Relaxed point defects in Be2MgSe3 (Cmc21)

Each is one defect in a periodic cell, named by the atoms that it adds and removes. Nearby atoms may have rearranged, and its site needn't be the most stable one. Unless it was free, the lattice is the bulk crystal's, which may come from another functional.

One Se vacancy (Be24Mg12Se35, charge +2), relaxed in r2SCAN+rVV10:
71
Lattice="5.7486 -9.9564 0 5.7486 9.9564 0 0 0 12.3888" pbc="T T T"
Be 3.785 -1.06 0.003
Be 7.709 -1.057 0.004
Se 3.616 -0.978 2.244
Se 7.885 -0.974 2.245
Se 3.61 5.661 2.239
Se 7.895 5.666 2.24
Mg 5.75 -8.804 2.25
Se 2.19 2.367 2.251
Se 9.311 2.363 2.253
Se 5.75 -4.647 2.528
Se 5.746 2.001 2.547
Se 5.746 8.621 2.575
Mg 5.75 -2.142 3.036
Mg 5.752 4.517 3.028
Be 3.776 -5.544 3.076
Be 7.722 -5.544 3.076
Be 1.998 -2.243 3.082
Be 9.494 -2.245 3.081
Be 3.785 1.069 3.079
Be 7.706 1.07 3.078
Se 3.655 -5.656 5.338
Se 7.846 -5.653 5.337
Se 9.278 -2.351 5.327
Se 2.207 -2.347 5.328
Se 3.55 0.956 5.33
Se 7.934 0.964 5.329
Se 5.748 -1.963 5.606
Se 5.75 4.668 5.6
Mg 5.743 2.131 6.092
Mg 5.75 -4.448 6.207
Be 3.749 5.561 6.204
Be 7.749 5.559 6.205
Be 3.798 -1.079 6.254
Be 7.695 -1.078 6.255
Be 2.442 2.455 6.339
Be 9.055 2.453 6.343
Mg 5.742 8.221 6.262
Se 3.62 5.645 8.44
Se 7.884 5.651 8.44
Se 3.62 -0.995 8.462
Se 7.88 -0.993 8.463
Se 2.134 2.33 8.457
Se 9.368 2.324 8.46
Se 5.748 -4.643 8.73
Se 5.745 1.988 8.66
Se 5.745 8.652 8.718
Mg 5.751 -8.79 9.281
Be 3.779 -5.54 9.314
Be 7.717 -5.541 9.315
Be 1.986 -2.25 9.311
Be 9.506 -2.253 9.311
Mg 5.749 -2.149 9.293
Be 3.802 1.058 9.307
Be 7.688 1.057 9.305
Mg 5.752 4.477 9.27
Se 3.613 -5.643 11.54
Se 7.876 -5.637 11.54
Se 2.152 -2.327 11.54
Se 9.333 -2.331 11.54
Se 3.626 0.996 11.536
Se 7.862 1.001 11.533
Se 5.748 -1.985 11.832
Se 5.749 4.651 11.815
Se 5.747 -8.66 11.869
Mg 5.744 -4.478 12.358
Mg 5.745 2.162 12.372
Be 2.031 2.276 12.383
Be 9.463 2.274 12.385
Be 3.776 5.569 12.386
Be 7.722 5.569 12.387
Mg 5.742 8.676 12.36

One Se vacancy (Be24Mg12Se35, charge -2), loosely relaxed in r2SCAN+rVV10:
71
Lattice="5.7486 -9.9564 0 5.7486 9.9564 0 0 0 12.3888" pbc="T T T"
Be 7.698 -1.09 0.007
Be 9.509 2.248 0.024
Be 3.725 5.535 0
Be 7.645 5.554 0.017
Mg 5.687 -4.475 0.119
Be 3.703 -1.05 0.067
Mg 5.701 8.786 0.066
Be 1.807 2.257 0.162
Se 7.876 -1.048 2.244
Se 9.52 2.305 2.247
Se 3.516 5.611 2.205
Se 3.492 -0.855 2.257
Se 7.689 5.612 2.254
Se 5.974 1.904 2.497
Se 5.593 -4.568 2.61
Se 5.714 8.754 2.593
Mg 6.398 -8.287 2.694
Be 3.67 -5.534 3.04
Be 1.918 -2.228 3.044
Mg 5.6 -2.074 3.006
Be 9.524 -2.282 3.089
Be 7.921 1.01 3.073
Mg 5.537 4.32 3.074
Be 2.824 3.662 3.175
Be 3.886 1.825 3.296
Se 3.55 -5.658 5.332
Se 7.926 -5.694 5.313
Se 2.147 -2.326 5.335
Se 7.946 0.965 5.343
Se 9.359 -2.369 5.351
Se 3.643 1.013 5.402
Se 5.822 -8.557 5.468
Se 5.748 -1.964 5.602
Se 5.752 4.64 5.641
Mg 5.755 -4.507 5.928
Mg 5.751 8.858 5.993
Mg 5.798 2.131 6.146
Be 9.589 2.245 6.149
Be 3.783 -1.063 6.204
Be 7.734 -1.09 6.188
Be 1.999 2.261 6.249
Be 3.763 5.523 6.213
Be 7.71 5.578 6.203
Se 7.864 -1.009 8.447
Se 9.359 2.312 8.418
Se 3.599 -0.996 8.476
Se 2.115 2.319 8.49
Se 3.579 5.618 8.465
Se 7.874 5.643 8.453
Se 5.724 -4.664 8.596
Se 5.723 8.608 8.607
Se 5.731 1.955 8.715
Mg 5.726 -8.829 9.213
Mg 5.732 4.461 9.212
Be 3.781 -5.571 9.288
Be 7.652 -5.578 9.328
Be 9.521 -2.26 9.281
Be 1.931 -2.247 9.297
Mg 5.726 -2.194 9.255
Be 7.717 1.056 9.302
Be 3.739 1.07 9.366
Se 3.586 -5.634 11.541
Se 2.063 -2.321 11.544
Se 9.35 -2.342 11.529
Se 7.854 0.989 11.546
Se 7.778 -5.657 11.585
Se 3.514 1.034 11.621
Se 5.685 -8.667 11.749
Se 5.698 -1.99 11.811
Se 5.691 4.609 11.759
Mg 5.707 2.124 12.378

One Se vacancy (Be24Mg12Se35, charge +1, atomic moments summing to 0.2 μB), relaxed in r2SCAN+rVV10:
71
Lattice="5.7486 -9.9564 0 5.7486 9.9564 0 0 0 12.3888" pbc="T T T"
Be 1.956 2.243 0.01
Be 9.538 2.243 0.011
Se 3.613 -0.999 2.239
Se 7.886 -0.994 2.234
Se 3.614 5.644 2.237
Se 7.89 5.648 2.234
Se 2.087 2.297 2.279
Se 9.409 2.293 2.279
Se 5.749 -4.662 2.516
Se 5.745 1.986 2.508
Se 5.745 8.62 2.549
Mg 5.75 -2.159 3.03
Mg 5.753 4.494 3.029
Be 3.774 -5.581 3.062
Be 7.724 -5.58 3.063
Be 1.984 -2.259 3.104
Be 9.506 -2.257 3.104
Be 3.77 1.066 3.06
Be 7.719 1.066 3.061
Mg 5.746 -8.828 3.272
Se 3.635 -5.646 5.326
Se 7.87 -5.64 5.328
Se 2.127 -2.324 5.35
Se 9.359 -2.329 5.349
Se 3.593 0.952 5.32
Se 7.889 0.959 5.32
Se 5.745 -2 5.596
Se 5.752 4.634 5.593
Mg 5.742 8.922 6.003
Mg 5.743 2.133 6.129
Mg 5.75 -4.48 6.192
Be 3.783 -1.106 6.223
Be 7.708 -1.106 6.217
Be 3.803 5.582 6.209
Be 7.7 5.579 6.208
Be 2.37 2.412 6.29
Be 9.141 2.401 6.287
Se 3.623 -1.004 8.446
Se 7.875 -1.002 8.441
Se 2.137 2.317 8.431
Se 9.361 2.312 8.432
Se 3.62 5.648 8.442
Se 7.883 5.648 8.44
Se 5.747 8.648 8.588
Se 5.749 -4.656 8.725
Se 5.747 1.982 8.686
Mg 5.749 -8.82 9.247
Be 3.771 -5.558 9.304
Be 7.725 -5.557 9.305
Be 1.951 -2.236 9.274
Mg 5.75 -2.159 9.278
Be 9.541 -2.232 9.275
Be 3.791 1.047 9.304
Be 7.702 1.044 9.304
Mg 5.751 4.485 9.255
Se 3.607 -5.657 11.54
Se 7.883 -5.653 11.54
Se 2.109 -2.317 11.523
Se 9.38 -2.323 11.525
Se 3.601 0.992 11.541
Se 7.886 0.997 11.542
Se 5.747 -8.626 11.781
Se 5.746 -1.999 11.82
Se 5.749 4.645 11.803
Mg 5.745 -4.5 12.346
Mg 5.743 2.147 12.337
Be 3.765 -1.074 12.38
Be 7.728 -1.075 12.376
Be 3.78 5.57 12.378
Be 7.716 5.572 12.375
Mg 5.744 8.803 12.377

One Se vacancy (Be24Mg12Se35, charge -1, atomic moments summing to 0.4 μB), loosely relaxed in r2SCAN+rVV10:
71
Lattice="5.7486 -9.9564 0 5.7486 9.9564 0 0 0 12.3888" pbc="T T T"
Be 7.689 -1.085 0.017
Mg 5.741 2.159 0.006
Be 9.493 2.263 0.027
Be 3.762 5.524 0.019
Mg 5.7 8.765 0.036
Mg 5.698 -4.48 0.086
Be 3.714 -1.015 0.05
Se 3.6 5.521 2.25
Se 7.86 5.711 2.225
Se 7.851 -1.036 2.254
Se 3.515 -0.788 2.272
Se 9.453 2.308 2.254
Se 5.804 2.001 2.544
Se 5.716 -4.652 2.588
Se 5.704 8.742 2.571
Mg 6.264 -8.403 2.787
Mg 5.622 -2.126 3.011
Be 3.752 -5.539 3.054
Be 9.5 -2.29 3.108
Be 1.927 -2.163 3.078
Be 7.797 1.045 3.086
Mg 5.782 4.491 3.053
Be 3.643 1.496 3.172
Be 2.618 3.631 3.158
Se 7.938 -5.717 5.328
Se 3.577 -5.649 5.329
Se 2.125 -2.314 5.343
Se 7.909 0.977 5.342
Se 9.343 -2.37 5.355
Se 3.606 0.999 5.398
Se 5.796 -8.57 5.481
Se 5.738 -1.98 5.593
Se 5.765 4.65 5.622
Mg 5.775 -4.513 5.989
Mg 5.727 8.848 6.044
Mg 5.762 2.137 6.126
Be 3.773 -1.07 6.203
Be 7.713 -1.086 6.189
Be 9.564 2.247 6.15
Be 3.778 5.525 6.208
Be 7.725 5.582 6.2
Be 1.978 2.24 6.264
Se 9.358 2.312 8.417
Se 7.887 5.655 8.448
Se 3.606 -0.991 8.465
Se 7.863 -1.011 8.451
Se 2.111 2.31 8.497
Se 3.597 5.617 8.459
Se 5.743 -4.659 8.62
Se 5.722 8.612 8.639
Se 5.734 1.973 8.697
Mg 5.719 -8.824 9.235
Mg 5.752 4.471 9.221
Be 3.789 -5.57 9.273
Be 7.676 -5.577 9.312
Be 9.515 -2.266 9.294
Be 1.945 -2.235 9.293
Mg 5.726 -2.186 9.266
Be 3.762 1.074 9.333
Be 7.709 1.06 9.294
Se 3.605 -5.633 11.525
Se 2.088 -2.296 11.543
Se 7.859 0.989 11.546
Se 7.809 -5.649 11.577
Se 9.335 -2.353 11.551
Se 3.561 1.053 11.598
Se 5.689 -8.665 11.787
Se 5.69 -1.985 11.832
Se 5.735 4.637 11.771
Be 1.842 2.248 12.38
Be 7.698 5.583 12.381

One Se vacancy (Be24Mg12Se35, charge -3, atomic moments summing to 0.4 μB), loosely relaxed in r2SCAN+rVV10:
71
Lattice="5.7486 -9.9564 0 5.7486 9.9564 0 0 0 12.3888" pbc="T T T"
Be 7.695 -1.099 0.014
Mg 5.646 2.101 0.009
Be 9.507 2.22 0.005
Be 3.694 5.518 0.008
Be 7.618 5.524 0.029
Mg 5.698 -4.518 0.148
Be 3.684 -1.099 0.052
Mg 5.702 8.846 0.104
Se 7.879 -1.051 2.248
Se 3.467 -0.936 2.229
Se 9.594 2.267 2.229
Se 3.481 5.63 2.21
Se 7.65 5.547 2.265
Mg 6.811 -7.945 2.532
Se 5.966 1.871 2.499
Se 5.578 -4.579 2.643
Se 5.708 8.723 2.622
Be 3.653 -5.587 3.02
Be 1.897 -2.285 3.025
Mg 5.594 -2.067 2.986
Be 9.539 -2.299 3.076
Be 7.945 1.022 3.05
Mg 5.472 4.285 3.138
Be 3.926 2.003 3.44
Be 2.899 3.774 3.382
Se 3.535 -5.668 5.323
Se 2.169 -2.341 5.328
Se 7.942 0.975 5.336
Se 7.958 -5.646 5.426
Se 9.349 -2.359 5.355
Se 3.644 1.03 5.44
Se 5.811 -8.546 5.567
Se 5.752 -1.954 5.59
Se 5.77 4.679 5.696
Mg 5.74 -4.503 5.868
Mg 5.761 8.859 5.91
Mg 5.798 2.162 6.138
Be 3.788 -1.063 6.192
Be 7.734 -1.078 6.189
Be 9.576 2.249 6.17
Be 7.726 5.586 6.23
Be 1.998 2.276 6.287
Be 3.79 5.57 6.284
Se 9.298 2.337 8.42
Se 3.602 -1.018 8.461
Se 7.862 -1.009 8.455
Se 2.138 2.329 8.509
Se 3.591 5.641 8.51
Se 7.885 5.645 8.477
Se 5.729 8.564 8.55
Se 5.719 -4.669 8.568
Se 5.726 1.952 8.709
Mg 5.7 -8.845 9.005
Mg 5.737 4.455 9.219
Be 3.787 -5.566 9.304
Be 7.65 -5.56 9.323
Be 1.921 -2.248 9.302
Mg 5.728 -2.213 9.26
Be 9.535 -2.242 9.308
Be 3.75 1.045 9.349
Be 7.694 1.054 9.318
Se 5.606 -8.704 11.553
Se 7.758 -5.679 11.552
Se 3.581 -5.64 11.552
Se 2.022 -2.346 11.55
Se 9.363 -2.339 11.551
Se 3.506 0.979 11.57
Se 7.799 0.986 11.557
Se 5.7 -2.032 11.816
Se 5.665 4.583 11.766
Be 1.722 2.158 12.386

One Be vacancy (Be23Mg12Se36, charge -2), relaxed in r2SCAN+rVV10:
71
Lattice="5.7486 -9.9564 0 5.7486 9.9564 0 0 0 12.3888" pbc="T T T"
Se 3.62 -0.991 2.24
Se 7.891 -0.98 2.242
Se 7.889 5.647 2.241
Se 3.598 5.68 2.238
Se 9.337 2.32 2.251
Se 2.229 2.371 2.26
Se 5.751 -4.685 2.53
Se 5.75 1.979 2.532
Se 5.764 8.647 2.514
Mg 5.844 -8.708 2.905
Mg 5.746 -2.173 2.989
Mg 5.724 4.49 2.988
Be 3.768 -5.584 3.093
Be 7.756 -5.626 3.135
Be 1.982 -2.243 3.082
Be 9.54 -2.232 3.085
Be 3.733 1.099 3.134
Be 7.719 1.076 3.104
Se 2.137 -2.327 5.341
Se 9.377 -2.3 5.343
Se 3.603 -5.648 5.351
Se 7.904 -5.62 5.384
Se 3.611 0.974 5.38
Se 7.884 0.998 5.355
Se 5.754 -8.593 5.535
Se 5.762 -1.992 5.564
Se 5.745 4.661 5.564
Mg 5.75 -4.484 6.14
Mg 5.738 2.164 6.126
Mg 5.766 8.845 6.128
Be 3.795 -1.087 6.201
Be 7.719 -1.067 6.198
Be 9.547 2.241 6.205
Be 1.969 2.254 6.22
Be 3.794 5.598 6.205
Be 7.708 5.564 6.191
Se 3.639 -1.043 8.429
Se 7.872 -0.992 8.445
Se 2.145 2.328 8.443
Se 7.86 5.622 8.436
Se 3.646 5.677 8.432
Se 9.386 2.297 8.453
Se 5.74 -4.653 8.684
Se 5.741 1.993 8.669
Se 5.771 8.674 8.684
Be 3.772 -5.584 9.296
Be 7.75 -5.531 9.338
Be 1.967 -2.263 9.291
Mg 5.758 -2.179 9.31
Be 9.553 -2.215 9.294
Be 3.787 1.017 9.334
Be 7.694 1.079 9.303
Mg 5.728 4.468 9.292
Mg 5.789 -8.751 9.405
Se 3.597 -5.662 11.534
Se 7.954 -5.63 11.494
Se 2.118 -2.347 11.53
Se 9.4 -2.26 11.53
Se 3.553 0.892 11.489
Se 7.733 1.006 11.545
Se 5.738 4.643 11.832
Se 5.651 -8.592 11.885
Se 5.771 -2.108 11.854
Mg 5.834 -4.649 12.34
Be 3.813 -1.079 12.332
Mg 5.54 2.115 12.349
Be 3.724 5.613 12.334
Mg 5.772 8.882 12.337
Be 7.704 -1.069 12.368
Be 9.449 2.184 12.356
Be 7.718 5.555 12.372

One Be vacancy (Be23Mg12Se36, charge -1, atomic moments summing to 0.7 μB), relaxed in r2SCAN+rVV10:
71
Lattice="5.7486 -9.9564 0 5.7486 9.9564 0 0 0 12.3888" pbc="T T T"
Be 3.802 5.557 0.009
Be 7.72 5.57 0
Se 3.613 -0.979 2.25
Se 7.882 -0.994 2.239
Se 9.345 2.316 2.244
Se 2.218 2.369 2.232
Se 7.893 5.653 2.244
Se 3.615 5.661 2.252
Se 5.756 -4.677 2.536
Se 5.76 1.979 2.544
Se 5.751 8.648 2.51
Mg 5.839 -8.713 2.933
Mg 5.739 -2.165 3.025
Mg 5.746 4.485 3.022
Be 3.769 -5.585 3.094
Be 7.752 -5.629 3.135
Be 1.969 -2.236 3.087
Be 9.536 -2.234 3.091
Be 3.735 1.118 3.131
Be 7.729 1.066 3.106
Se 3.603 -5.646 5.347
Se 2.133 -2.318 5.34
Se 9.373 -2.315 5.343
Se 7.896 -5.625 5.378
Se 3.611 0.982 5.372
Se 7.892 0.991 5.351
Se 5.756 -8.599 5.545
Se 5.753 -1.993 5.591
Se 5.755 4.661 5.583
Mg 5.746 -4.49 6.141
Mg 5.749 2.159 6.114
Mg 5.756 8.835 6.133
Be 3.785 -1.074 6.2
Be 7.721 -1.072 6.192
Be 9.546 2.244 6.195
Be 1.967 2.252 6.202
Be 3.794 5.584 6.195
Be 7.717 5.575 6.191
Se 3.629 -1.021 8.438
Se 7.878 -0.997 8.438
Se 2.134 2.312 8.436
Se 9.375 2.306 8.442
Se 7.884 5.646 8.437
Se 3.647 5.661 8.432
Se 5.748 -4.656 8.702
Se 5.757 1.995 8.663
Se 5.755 8.657 8.694
Be 3.77 -5.585 9.293
Be 7.749 -5.564 9.271
Be 1.964 -2.248 9.297
Mg 5.754 -2.166 9.279
Be 9.538 -2.231 9.291
Be 3.805 1.053 9.292
Be 7.705 1.067 9.294
Mg 5.759 4.474 9.258
Mg 5.755 -8.764 9.369
Se 3.576 -5.67 11.53
Se 7.931 -5.608 11.474
Se 2.1 -2.322 11.539
Se 9.354 -2.328 11.533
Se 3.613 0.972 11.472
Se 7.775 0.977 11.539
Se 5.723 -2.066 11.833
Se 5.76 4.633 11.811
Se 5.678 -8.585 11.859
Mg 5.733 8.867 12.34
Mg 5.748 -4.625 12.373
Be 3.745 -1.057 12.386
Be 7.686 -1.09 12.382
Mg 5.646 2.128 12.38
Be 9.47 2.177 12.364

One interstitial Se atom (Be24Mg12Se37, charge -2), loosely relaxed in r2SCAN+rVV10:
73
Lattice="5.7486 -9.9564 0 5.7486 9.9564 0 0 0 12.3888" pbc="T T T"
Be 9.561 2.245 0.012
Be 7.838 5.516 0.004
Mg 5.765 8.715 0.027
Be 8.683 -4.089 0.243
Se 6.68 -3.956 1.072
Se 3.757 -1.058 2.239
Se 2.185 2.363 2.161
Se 7.863 -0.985 2.255
Se 9.337 2.307 2.261
Se 3.774 5.663 2.328
Se 8.014 5.665 2.266
Be 7.525 -5.382 2.532
Se 5.773 1.997 2.528
Se 5.806 8.709 2.57
Mg 5.825 -2.507 3.037
Mg 5.876 4.499 3.019
Mg 5.796 -8.65 3.075
Be 2.04 -2.238 3.099
Be 9.546 -2.223 3.107
Be 7.72 1.031 3.098
Be 3.817 1.053 3.054
Be 3.664 -5.67 3.309
Se 5.685 -5.087 3.652
Se 3.63 0.944 5.308
Se 2.145 -2.346 5.358
Se 9.374 -2.319 5.361
Se 7.839 0.96 5.352
Se 5.748 -8.588 5.634
Se 3.374 -5.736 5.572
Se 8.106 -5.721 5.569
Se 5.755 4.686 5.595
Se 5.765 -2.05 5.698
Mg 5.801 -4.686 6.062
Mg 5.719 2.192 6.13
Mg 5.76 8.816 6.122
Be 3.785 -1.09 6.168
Be 7.734 -1.082 6.189
Be 2.05 2.232 6.246
Be 9.459 2.189 6.258
Be 3.851 5.57 6.268
Be 7.622 5.568 6.303
Se 3.529 -0.992 8.396
Se 7.983 -0.955 8.415
Se 2.146 2.232 8.465
Se 9.375 2.277 8.487
Se 7.849 5.63 8.515
Se 3.717 5.674 8.479
Se 5.776 -4.685 8.673
Se 5.744 1.978 8.698
Se 5.764 8.606 8.699
Mg 5.759 -2.073 8.834
Be 7.867 -5.639 9.181
Mg 5.757 -8.834 9.29
Be 3.727 -5.621 9.297
Be 1.962 -2.271 9.341
Be 9.55 -2.242 9.332
Be 3.797 1.023 9.326
Be 7.709 1.066 9.332
Mg 5.753 4.452 9.435
Mg 5.901 -4.419 11.257
Se 2.449 4.118 11.317
Se 5.747 -1.737 11.363
Se 3.713 -5.678 11.517
Se 9.337 -2.261 11.546
Se 2.17 -2.34 11.565
Se 3.64 0.948 11.55
Se 7.885 1.055 11.558
Se 5.758 -8.69 11.825
Se 5.903 4.662 11.908
Be 3.859 -1.106 12.336
Be 7.662 -1.026 12.339
Be 1.992 2.199 12.338
Mg 5.748 2.207 12.359

One interstitial Se atom (Be24Mg12Se37, charge -1, atomic moments summing to 0.6 μB), loosely relaxed in r2SCAN+rVV10:
73
Lattice="5.7486 -9.9564 0 5.7486 9.9564 0 0 0 12.3888" pbc="T T T"
Be 1.963 2.221 0.016
Be 9.596 2.241 0.004
Be 8.374 -4.053 0.36
Se 6.307 -3.592 0.988
Se 3.734 -1.039 2.217
Se 7.922 -0.919 2.252
Se 2.19 2.284 2.27
Se 9.41 2.313 2.257
Se 8.062 5.635 2.254
Se 3.566 5.619 2.358
Se 5.792 1.989 2.529
Se 5.798 8.56 2.539
Mg 5.825 4.531 2.839
Mg 5.79 -8.827 3.045
Be 2.068 -2.276 3.09
Be 9.512 -2.25 3.129
Mg 5.846 -2.25 3.092
Be 3.84 1.017 3.072
Be 7.765 1.087 3.109
Be 3.756 -5.677 3.256
Be 7.851 -5.706 3.335
Se 5.801 -4.926 3.346
Se 2.162 -2.348 5.347
Se 3.665 0.947 5.331
Se 9.386 -2.339 5.373
Se 7.883 0.983 5.356
Se 3.496 -5.73 5.493
Se 8.074 -5.749 5.548
Se 5.785 4.675 5.49
Se 5.78 -8.646 5.61
Se 5.784 -1.998 5.714
Mg 5.785 -4.598 5.927
Mg 5.762 2.203 6.138
Be 3.77 -1.079 6.191
Be 7.784 -1.056 6.205
Be 9.527 2.183 6.24
Be 3.902 5.558 6.246
Be 7.669 5.551 6.235
Mg 5.778 8.773 6.179
Be 2.037 2.153 6.251
Se 3.514 -0.983 8.405
Se 8.005 -0.96 8.417
Se 2.138 2.245 8.472
Se 9.407 2.263 8.46
Se 3.713 5.623 8.469
Se 7.844 5.613 8.466
Se 5.773 -4.682 8.599
Se 5.758 1.984 8.708
Se 5.748 8.579 8.748
Mg 5.763 -2.072 8.75
Be 3.724 -5.634 9.245
Be 7.826 -5.633 9.213
Mg 5.765 -8.851 9.324
Be 1.966 -2.293 9.337
Be 3.801 1.039 9.335
Be 7.728 1.069 9.325
Be 9.525 -2.29 9.353
Mg 5.773 4.452 9.474
Mg 5.793 -4.41 11.178
Se 5.756 -1.618 11.277
Se 8.017 -5.785 11.404
Se 3.671 -5.707 11.467
Se 2.194 -2.351 11.557
Se 9.271 -2.333 11.582
Se 3.62 1.011 11.566
Se 7.917 1.077 11.551
Se 5.773 -8.735 11.866
Se 5.859 4.68 11.963
Be 3.857 -1.065 12.312
Be 7.678 -0.986 12.32
Mg 5.771 2.204 12.361
Be 7.838 5.507 12.384
Mg 5.741 8.637 12.379

One interstitial Mg atom (Be24Mg13Se36, charge +2), loosely relaxed in r2SCAN+rVV10:
73
Lattice="5.7486 -9.9564 0 5.7486 9.9564 0 0 0 12.3888" pbc="T T T"
Mg 5.968 -8.686 2.158
Se 3.621 -0.967 2.221
Se 7.876 -0.975 2.247
Se 2.351 2.447 2.176
Se 3.637 5.645 2.197
Se 7.937 5.663 2.237
Se 9.357 2.296 2.265
Se 5.736 2.037 2.434
Se 5.739 8.662 2.435
Se 5.769 -4.675 2.464
Be 9.508 -2.335 3.013
Mg 5.716 -2.187 3.027
Be 7.573 1.128 3.042
Mg 5.79 4.527 3.013
Be 3.817 -5.551 3.123
Be 7.74 -5.516 3.089
Be 2.022 -2.237 3.097
Be 3.828 1.067 3.082
Mg 9.806 0.086 4.017
Se 3.648 -5.633 5.344
Se 7.915 -5.606 5.312
Se 2.185 -2.313 5.318
Se 9.431 -2.234 5.317
Se 3.635 0.994 5.302
Se 7.835 1.043 5.35
Se 5.751 -8.647 5.474
Se 5.778 -1.985 5.569
Se 5.788 4.702 5.56
Be 2.025 2.272 6.128
Mg 5.777 -4.471 6.16
Be 3.822 -1.06 6.181
Be 7.69 -1.065 6.211
Mg 5.674 2.243 6.166
Be 9.577 2.294 6.214
Be 3.833 5.561 6.182
Be 7.766 5.587 6.192
Mg 5.907 8.797 6.289
Se 3.653 -0.983 8.412
Se 7.904 -0.971 8.422
Se 2.158 2.344 8.372
Se 9.409 2.33 8.434
Se 3.651 5.671 8.396
Se 7.924 5.658 8.423
Se 5.769 -4.631 8.7
Se 5.78 2.017 8.689
Se 5.783 8.649 8.796
Mg 5.798 -8.748 9.243
Be 7.745 -5.546 9.229
Be 3.803 1.081 9.236
Mg 5.785 4.522 9.238
Be 3.804 -5.559 9.283
Be 2.038 -2.253 9.29
Be 9.524 -2.238 9.27
Mg 5.774 -2.136 9.252
Be 7.748 1.086 9.263
Se 3.637 -5.65 11.534
Se 7.924 -5.613 11.467
Se 2.21 -2.332 11.526
Se 9.347 -2.322 11.509
Se 3.65 0.989 11.476
Se 7.91 1.002 11.511
Se 5.782 -1.969 11.811
Se 5.785 4.689 11.787
Se 5.809 -8.608 11.858
Mg 5.777 8.733 12.178
Mg 5.782 -4.478 12.292
Be 7.74 -1.045 12.34
Mg 5.768 2.183 12.253
Be 2.123 2.322 12.326
Be 3.805 5.584 12.335
Be 3.815 -1.048 12.371
Be 9.516 2.258 12.351
Be 7.764 5.576 12.383

One interstitial Mg atom (Be24Mg13Se36, charge +1, atomic moments summing to 0.4 μB), loosely relaxed in r2SCAN+rVV10:
73
Lattice="5.7486 -9.9564 0 5.7486 9.9564 0 0 0 12.3888" pbc="T T T"
Mg 5.827 -8.78 2.245
Se 3.646 -0.965 2.211
Se 7.864 -0.99 2.224
Se 2.25 2.388 2.203
Se 9.288 2.406 2.19
Se 3.639 5.634 2.209
Se 7.945 5.66 2.218
Se 5.825 8.523 2.369
Se 5.781 -4.667 2.474
Se 5.727 2.031 2.455
Be 9.546 -2.296 2.993
Mg 5.733 -2.18 3.021
Be 7.622 1.124 3.021
Mg 5.804 4.527 3.008
Be 3.808 -5.536 3.086
Be 7.745 -5.542 3.086
Be 2.039 -2.256 3.052
Be 3.803 1.072 3.082
Mg 9.838 0.107 4.082
Se 3.641 -5.627 5.323
Se 7.925 -5.607 5.32
Se 2.184 -2.314 5.3
Se 9.442 -2.239 5.309
Se 3.622 1.004 5.313
Se 7.825 1.058 5.347
Se 5.783 -8.612 5.59
Se 5.781 -1.987 5.57
Se 5.78 4.701 5.566
Mg 5.776 -4.479 6.137
Be 3.816 -1.055 6.167
Be 7.706 -1.056 6.195
Mg 5.674 2.237 6.168
Be 2.02 2.29 6.183
Be 9.574 2.309 6.223
Be 3.826 5.576 6.181
Be 7.761 5.591 6.175
Mg 5.909 8.804 6.277
Se 3.656 -0.973 8.403
Se 7.914 -0.971 8.416
Se 9.401 2.34 8.446
Se 2.189 2.351 8.419
Se 3.657 5.667 8.404
Se 7.921 5.667 8.41
Se 5.784 -4.634 8.68
Se 5.781 2.021 8.696
Se 5.79 8.653 8.786
Mg 5.8 -8.743 9.236
Mg 5.778 -2.139 9.22
Mg 5.792 4.523 9.243
Be 3.81 -5.541 9.265
Be 7.758 -5.543 9.256
Be 2.045 -2.245 9.28
Be 9.534 -2.24 9.27
Be 3.819 1.082 9.268
Be 7.745 1.086 9.265
Se 3.647 -5.628 11.499
Se 7.915 -5.619 11.492
Se 2.221 -2.332 11.506
Se 9.347 -2.326 11.504
Se 3.648 1 11.5
Se 7.901 0.999 11.503
Se 5.78 -1.973 11.772
Se 5.788 4.688 11.788
Se 5.785 -8.624 11.857
Mg 5.79 8.712 12.183
Mg 5.779 -4.47 12.309
Be 7.729 -1.055 12.347
Mg 5.774 2.185 12.284
Be 2.073 2.3 12.349
Be 9.494 2.29 12.337
Be 3.823 -1.048 12.364
Be 3.804 5.581 12.354
Be 7.771 5.579 12.375

One interstitial Be atom (Be25Mg12Se36, charge +2), loosely relaxed in r2SCAN+rVV10:
73
Lattice="5.7486 -9.9564 0 5.7486 9.9564 0 0 0 12.3888" pbc="T T T"
Be 7.763 5.571 0.009
Be 5.876 -8.792 1.723
Se 3.666 -0.978 2.223
Se 7.891 -0.96 2.236
Se 2.014 2.263 2.225
Se 9.534 2.257 2.25
Se 3.627 5.618 2.209
Se 7.925 5.662 2.247
Se 5.701 2.047 2.441
Se 5.792 8.828 2.36
Se 5.77 -4.626 2.469
Be 9.521 -2.293 2.982
Be 7.61 1.129 3.015
Mg 5.784 4.527 3.036
Be 7.674 -5.579 3.079
Be 3.858 -5.542 3.116
Be 2.043 -2.2 3.075
Mg 5.757 -2.157 3.067
Be 3.734 1.053 3.08
Mg 10.029 0.253 3.97
Se 3.667 -5.643 5.34
Se 7.915 -5.619 5.305
Se 2.183 -2.309 5.307
Se 9.46 -2.217 5.279
Se 3.631 1.002 5.314
Se 7.894 1.039 5.317
Se 5.793 -1.979 5.601
Se 5.792 4.686 5.582
Se 5.762 -8.679 5.733
Mg 5.79 -4.475 6.17
Be 7.729 -1.052 6.193
Be 3.818 -1.049 6.184
Mg 5.711 2.211 6.152
Be 2.034 2.279 6.169
Be 3.829 5.576 6.159
Be 7.777 5.584 6.178
Be 9.565 2.303 6.273
Mg 5.894 8.727 6.345
Se 3.641 -0.97 8.419
Se 7.928 -0.957 8.416
Se 2.192 2.365 8.413
Se 3.64 5.67 8.389
Se 7.926 5.67 8.419
Se 9.355 2.367 8.483
Se 5.77 -4.63 8.716
Se 5.768 2.012 8.688
Se 5.781 8.615 8.856
Mg 5.779 -8.763 9.033
Mg 5.783 -2.121 9.224
Mg 5.782 4.523 9.221
Be 3.797 -5.531 9.308
Be 7.746 -5.539 9.262
Be 2.059 -2.26 9.31
Be 9.505 -2.257 9.289
Be 3.804 1.084 9.273
Be 7.723 1.089 9.284
Se 7.913 -5.629 11.504
Se 2.234 -2.341 11.541
Se 9.317 -2.341 11.523
Se 3.637 0.994 11.512
Se 7.894 1.008 11.524
Se 3.645 -5.645 11.553
Se 5.785 -8.628 11.818
Se 5.785 -1.954 11.783
Se 5.786 4.7 11.773
Mg 5.773 8.711 12.069
Mg 5.784 -4.452 12.297
Mg 5.756 2.201 12.264
Be 9.518 2.256 12.329
Be 3.833 -1.047 12.378
Be 7.729 -1.041 12.35
Be 2.073 2.297 12.353
Be 3.802 5.566 12.356
